Relaxed surfaces of Co3Ir5 (C2/c)

Miller indices refer to the conventional cell with roughly a = 10.1 Å, b = 9.3 Å, c = 5.1 Å, beta = 116.1°. A slab's termination, or an adsorbate's site, needn't be the most stable one. Unless it was free, the lattice is the bulk crystal's, which may come from another functional.

A (20-1) slab (12 Co and 20 Ir atoms, net moment 31 μB), relaxed in r2SCAN:
32
Lattice="7.0519 0 0 -0.9741 6.9843 0 0 0 20.7927" pbc="T T F"
Co 3.272 0.699 7.247
Ir 5.821 1.616 7.235
Ir 1.254 2.484 7.232
Ir 3.796 3.349 7.222
Ir 6.319 4.222 7.23
Ir -0.249 6.778 7.232
Co 1.764 5.108 7.289
Co 4.323 5.922 7.305
Ir 6.335 0.134 9.347
Ir 1.76 0.994 9.343
Ir 4.292 1.901 9.325
Co -0.236 2.818 9.337
Ir 2.272 3.65 9.337
Co 4.843 4.512 9.321
Co 0.256 5.366 9.335
Ir 2.789 6.254 9.318
Ir 6.321 4.247 11.449
Ir 1.746 5.107 11.446
Co 3.238 0.729 11.471
Ir 5.809 1.591 11.456
Co 1.265 2.423 11.455
Ir 3.79 3.34 11.468
Ir 4.318 5.971 11.475
Co -0.201 6.859 11.458
Co 6.317 0.133 13.503
Co 4.809 4.542 13.546
Co 2.784 6.303 13.488
Ir 1.762 1.019 13.563
Ir 4.285 1.892 13.571
Ir -0.224 2.757 13.56
Ir 2.26 3.625 13.558
Ir 0.305 5.448 13.561

A (20-1) slab with N added as an adsorbate (12 Co, 20 Ir and 1 N atoms, net moment 30.5 μB), relaxed in r2SCAN with the first 16 atoms held:
33
Lattice="7.0519 0 0 -0.9741 6.9843 0 0 0 20.7927" pbc="T T F"
Co 3.272 0.699 5.997
Ir 5.821 1.616 5.985
Ir 1.254 2.484 5.982
Ir 3.796 3.349 5.972
Ir 6.319 4.222 5.98
Co 1.764 5.108 6.039
Ir -0.249 6.778 5.982
Co 4.323 5.922 6.055
Ir 6.335 0.134 8.097
Ir 1.76 0.994 8.093
Ir 4.292 1.901 8.075
Co -0.236 2.818 8.087
Ir 2.272 3.65 8.087
Co 4.843 4.512 8.071
Co 0.256 5.366 8.085
Ir 2.789 6.254 8.068
Co 3.224 0.714 10.235
Ir 5.817 1.568 10.228
Co 1.266 2.403 10.223
Ir 3.779 3.324 10.209
Ir 6.317 4.245 10.196
Ir 1.745 5.096 10.214
Ir 4.334 5.964 10.225
Co -0.186 6.845 10.172
Co 2.846 6.285 12.226
Co 6.249 0.134 12.348
Ir 4.284 1.874 12.334
Ir -0.258 2.793 12.305
Ir 2.263 3.618 12.319
Co 4.751 4.491 12.279
Ir 1.792 1.069 12.408
Ir 0.261 5.353 12.387
N -0.275 6.835 13.402

A (20-1) slab with N added as an adsorbate (12 Co, 20 Ir and 1 N atoms, net moment 30.4 μB), relaxed in r2SCAN with the first 16 atoms held:
33
Lattice="7.0519 0 0 -0.9741 6.9843 0 0 0 20.7927" pbc="T T F"
Co 3.272 0.699 5.997
Ir 5.821 1.616 5.985
Ir 1.254 2.484 5.982
Ir 3.796 3.349 5.972
Ir 6.319 4.222 5.98
Co 1.764 5.108 6.039
Ir -0.249 6.778 5.982
Co 4.323 5.922 6.055
Ir 6.335 0.134 8.097
Ir 1.76 0.994 8.093
Ir 4.292 1.901 8.075
Co -0.236 2.818 8.087
Ir 2.272 3.65 8.087
Co 4.843 4.512 8.071
Co 0.256 5.366 8.085
Ir 2.789 6.254 8.068
Co 3.262 0.726 10.218
Ir 5.819 1.605 10.191
Co 1.252 2.435 10.214
Ir 3.791 3.331 10.226
Ir 6.319 4.232 10.202
Ir 1.739 5.107 10.189
Ir 4.32 5.996 10.236
Co -0.218 6.863 10.217
Co 2.761 6.254 12.237
Ir 1.807 1 12.273
Ir 2.248 3.644 12.306
Co 4.779 4.606 12.274
Ir 0.271 5.455 12.315
Co 6.281 0.097 12.361
Ir 4.226 1.892 12.399
Ir -0.195 2.805 12.401
N 5.793 1.579 13.403

A (20-1) slab with O added as an adsorbate (12 Co, 20 Ir and 1 O atoms, net moment 31.8 μB), relaxed in r2SCAN with the first 16 atoms held:
33
Lattice="7.0519 0 0 -0.9741 6.9843 0 0 0 20.7927" pbc="T T F"
Co 3.272 0.699 5.997
Ir 5.821 1.616 5.985
Ir 1.254 2.484 5.982
Ir 3.796 3.349 5.972
Ir 6.319 4.222 5.98
Co 1.764 5.108 6.039
Ir -0.249 6.778 5.982
Co 4.323 5.922 6.055
Ir 6.335 0.134 8.097
Ir 1.76 0.994 8.093
Ir 4.292 1.901 8.075
Co -0.236 2.818 8.087
Ir 2.272 3.65 8.087
Co 4.843 4.512 8.071
Co 0.256 5.366 8.085
Ir 2.789 6.254 8.068
Co 3.249 0.707 10.241
Ir 5.802 1.569 10.22
Co 1.256 2.417 10.19
Ir 3.789 3.348 10.226
Ir 6.306 4.249 10.213
Ir 1.753 5.121 10.204
Ir 4.32 5.959 10.191
Co -0.223 6.853 10.217
Ir 1.739 1.008 12.293
Ir 4.262 1.937 12.319
Ir -0.239 2.76 12.304
Ir 2.218 3.585 12.3
Ir 0.324 5.432 12.301
Co 6.312 0.186 12.364
Co 4.796 4.499 12.387
Co 2.755 6.292 12.354
O 4.301 6.001 13.372

A (20-1) slab with O added as an adsorbate (12 Co, 20 Ir and 1 O atoms, net moment 31.1 μB), relaxed in r2SCAN with the first 16 atoms held:
33
Lattice="7.0519 0 0 -0.9741 6.9843 0 0 0 20.7927" pbc="T T F"
Co 3.272 0.699 5.997
Ir 5.821 1.616 5.985
Ir 1.254 2.484 5.982
Ir 3.796 3.349 5.972
Ir 6.319 4.222 5.98
Co 1.764 5.108 6.039
Ir -0.249 6.778 5.982
Co 4.323 5.922 6.055
Ir 6.335 0.134 8.097
Ir 1.76 0.994 8.093
Ir 4.292 1.901 8.075
Co -0.236 2.818 8.087
Ir 2.272 3.65 8.087
Co 4.843 4.512 8.071
Co 0.256 5.366 8.085
Ir 2.789 6.254 8.068
Co 3.244 0.73 10.204
Ir 5.802 1.575 10.217
Co 1.261 2.428 10.189
Ir 3.801 3.35 10.224
Ir 6.32 4.26 10.22
Ir 1.757 5.116 10.201
Ir 4.33 5.963 10.223
Co -0.204 6.842 10.217
Co 2.74 6.313 12.213
Ir 1.789 1.051 12.273
Ir 4.267 1.888 12.317
Ir -0.231 2.7 12.3
Ir 2.225 3.642 12.298
Co 6.234 0.194 12.372
Co 4.721 4.494 12.402
Ir 0.339 5.431 12.395
O 5.714 5.722 13.429

A (20-1) slab with H added as an adsorbate (12 Co, 1 H and 20 Ir atoms, net moment 30.8 μB), relaxed in r2SCAN with the first 16 atoms held:
33
Lattice="7.0519 0 0 -0.9741 6.9843 0 0 0 20.7927" pbc="T T F"
Co 3.272 0.699 5.997
Ir 5.821 1.616 5.985
Ir 1.254 2.484 5.982
Ir 3.796 3.349 5.972
Ir 6.319 4.222 5.98
Co 1.764 5.108 6.039
Ir -0.249 6.778 5.982
Co 4.323 5.922 6.055
Ir 6.335 0.134 8.097
Ir 1.76 0.994 8.093
Ir 4.292 1.901 8.075
Co -0.236 2.818 8.087
Ir 2.272 3.65 8.087
Co 4.843 4.512 8.071
Co 0.256 5.366 8.085
Ir 2.789 6.254 8.068
Co 3.24 0.729 10.205
Ir 5.803 1.596 10.225
Co 1.261 2.426 10.188
Ir 3.786 3.337 10.218
Ir 6.32 4.241 10.199
Ir 1.742 5.109 10.189
Ir 4.317 5.973 10.222
Co -0.2 6.861 10.204
Co 6.313 0.126 12.246
Co 2.783 6.305 12.236
Ir 1.768 1.019 12.297
Ir 2.245 3.634 12.293
Co 4.794 4.583 12.288
Ir 0.307 5.459 12.305
Ir 4.25 1.876 12.364
Ir -0.197 2.755 12.357
H 5.394 2.752 13.388

A (20-1) slab with H added as an adsorbate (12 Co, 1 H and 20 Ir atoms, net moment 30.7 μB), relaxed in r2SCAN with the first 16 atoms held:
33
Lattice="7.0519 0 0 -0.9741 6.9843 0 0 0 20.7927" pbc="T T F"
Co 3.272 0.699 5.997
Ir 5.821 1.616 5.985
Ir 1.254 2.484 5.982
Ir 3.796 3.349 5.972
Ir 6.319 4.222 5.98
Co 1.764 5.108 6.039
Ir -0.249 6.778 5.982
Co 4.323 5.922 6.055
Ir 6.335 0.134 8.097
Ir 1.76 0.994 8.093
Ir 4.292 1.901 8.075
Co -0.236 2.818 8.087
Ir 2.272 3.65 8.087
Co 4.843 4.512 8.071
Co 0.256 5.366 8.085
Ir 2.789 6.254 8.068
Co 3.244 0.733 10.23
Ir 5.793 1.581 10.221
Co 1.264 2.423 10.199
Ir 3.795 3.336 10.213
Ir 6.327 4.239 10.192
Ir 1.753 5.116 10.198
Ir 4.326 5.964 10.222
Co -0.213 6.855 10.204
Co 6.333 0.132 12.291
Ir 1.734 1.006 12.298
Ir -0.212 2.772 12.304
Ir 2.265 3.618 12.302
Co 4.821 4.504 12.274
Ir 0.295 5.438 12.303
Co 2.779 6.266 12.268
Ir 4.272 1.897 12.371
H 4.8 0.478 13.225

A (20-1) slab with H added as an adsorbate (12 Co, 1 H and 20 Ir atoms, net moment 31.1 μB), relaxed in r2SCAN with the first 16 atoms held:
33
Lattice="7.0519 0 0 -0.9741 6.9843 0 0 0 20.7927" pbc="T T F"
Co 3.272 0.699 5.997
Ir 5.821 1.616 5.985
Ir 1.254 2.484 5.982
Ir 3.796 3.349 5.972
Ir 6.319 4.222 5.98
Co 1.764 5.108 6.039
Ir -0.249 6.778 5.982
Co 4.323 5.922 6.055
Ir 6.335 0.134 8.097
Ir 1.76 0.994 8.093
Ir 4.292 1.901 8.075
Co -0.236 2.818 8.087
Ir 2.272 3.65 8.087
Co 4.843 4.512 8.071
Co 0.256 5.366 8.085
Ir 2.789 6.254 8.068
Co 3.245 0.725 10.212
Ir 5.815 1.593 10.208
Co 1.267 2.43 10.2
Ir 3.791 3.343 10.222
Ir 6.328 4.242 10.195
Ir 1.746 5.107 10.197
Ir 4.327 5.969 10.225
Co -0.202 6.848 10.203
Co 6.313 0.147 12.248
Co 2.781 6.287 12.234
Ir 1.757 1.007 12.288
Ir 4.269 1.862 12.313
Ir -0.23 2.721 12.346
Ir 2.274 3.61 12.307
Co 4.767 4.551 12.313
Ir 0.289 5.467 12.354
H 6.455 4.237 13.316

A (20-1) slab with S added as an adsorbate (12 Co, 20 Ir and 1 S atoms, net moment 30.4 μB), relaxed in r2SCAN with the first 16 atoms held:
33
Lattice="7.0519 0 0 -0.9741 6.9843 0 0 0 20.7927" pbc="T T F"
Co 3.272 0.699 5.997
Ir 5.821 1.616 5.985
Ir 1.254 2.484 5.982
Ir 3.796 3.349 5.972
Ir 6.319 4.222 5.98
Co 1.764 5.108 6.039
Ir -0.249 6.778 5.982
Co 4.323 5.922 6.055
Ir 6.335 0.134 8.097
Ir 1.76 0.994 8.093
Ir 4.292 1.901 8.075
Co -0.236 2.818 8.087
Ir 2.272 3.65 8.087
Co 4.843 4.512 8.071
Co 0.256 5.366 8.085
Ir 2.789 6.254 8.068
Co 3.261 0.731 10.213
Ir 5.813 1.601 10.218
Co 1.248 2.433 10.204
Ir 3.799 3.336 10.219
Ir 6.322 4.232 10.188
Ir 1.744 5.11 10.184
Ir 4.324 5.988 10.231
Co -0.223 6.857 10.212
Co 2.765 6.277 12.233
Co 6.281 0.075 12.32
Ir 1.784 1.002 12.262
Ir 2.253 3.647 12.293
Co 4.794 4.575 12.271
Ir 0.282 5.449 12.306
Ir 4.213 1.892 12.409
Ir -0.206 2.805 12.408
S 5.809 1.507 13.955

A (20-1) slab with S added as an adsorbate (12 Co, 20 Ir and 1 S atoms, net moment 30.1 μB), relaxed in r2SCAN with the first 16 atoms held:
33
Lattice="7.0519 0 0 -0.9741 6.9843 0 0 0 20.7927" pbc="T T F"
Co 3.272 0.699 5.997
Ir 5.821 1.616 5.985
Ir 1.254 2.484 5.982
Ir 3.796 3.349 5.972
Ir 6.319 4.222 5.98
Co 1.764 5.108 6.039
Ir -0.249 6.778 5.982
Co 4.323 5.922 6.055
Ir 6.335 0.134 8.097
Ir 1.76 0.994 8.093
Ir 4.292 1.901 8.075
Co -0.236 2.818 8.087
Ir 2.272 3.65 8.087
Co 4.843 4.512 8.071
Co 0.256 5.366 8.085
Ir 2.789 6.254 8.068
Co 3.227 0.715 10.228
Ir 5.815 1.57 10.226
Co 1.277 2.403 10.224
Ir 3.789 3.331 10.209
Ir 6.328 4.24 10.193
Ir 1.754 5.102 10.205
Ir 4.334 5.957 10.217
Co -0.188 6.856 10.212
Co 2.828 6.302 12.219
Co 6.241 0.126 12.3
Ir 4.276 1.874 12.322
Ir -0.245 2.764 12.302
Ir 2.274 3.634 12.308
Co 4.79 4.503 12.277
Ir 1.807 1.069 12.436
Ir 0.278 5.347 12.386
S -0.357 6.835 13.947

A (20-1) slab with S added as an adsorbate (12 Co, 20 Ir and 1 S atoms, net moment 30 μB), relaxed in r2SCAN with the first 16 atoms held:
33
Lattice="7.0519 0 0 -0.9741 6.9843 0 0 0 20.7927" pbc="T T F"
Co 3.272 0.699 5.997
Ir 5.821 1.616 5.985
Ir 1.254 2.484 5.982
Ir 3.796 3.349 5.972
Ir 6.319 4.222 5.98
Co 1.764 5.108 6.039
Ir -0.249 6.778 5.982
Co 4.323 5.922 6.055
Ir 6.335 0.134 8.097
Ir 1.76 0.994 8.093
Ir 4.292 1.901 8.075
Co -0.236 2.818 8.087
Ir 2.272 3.65 8.087
Co 4.843 4.512 8.071
Co 0.256 5.366 8.085
Ir 2.789 6.254 8.068
Co 3.237 0.728 10.193
Ir 5.808 1.599 10.223
Co 1.262 2.434 10.167
Ir 3.788 3.335 10.226
Ir 6.308 4.242 10.207
Ir 1.742 5.107 10.191
Ir 4.31 5.983 10.232
Co -0.215 6.864 10.203
Co 6.31 0.108 12.249
Co 2.782 6.322 12.232
Ir 1.742 1.043 12.27
Ir 2.224 3.66 12.291
Co 4.803 4.575 12.343
Ir 0.315 5.502 12.303
Ir 4.236 1.877 12.401
Ir -0.209 2.776 12.397
S 5.27 3.137 13.984
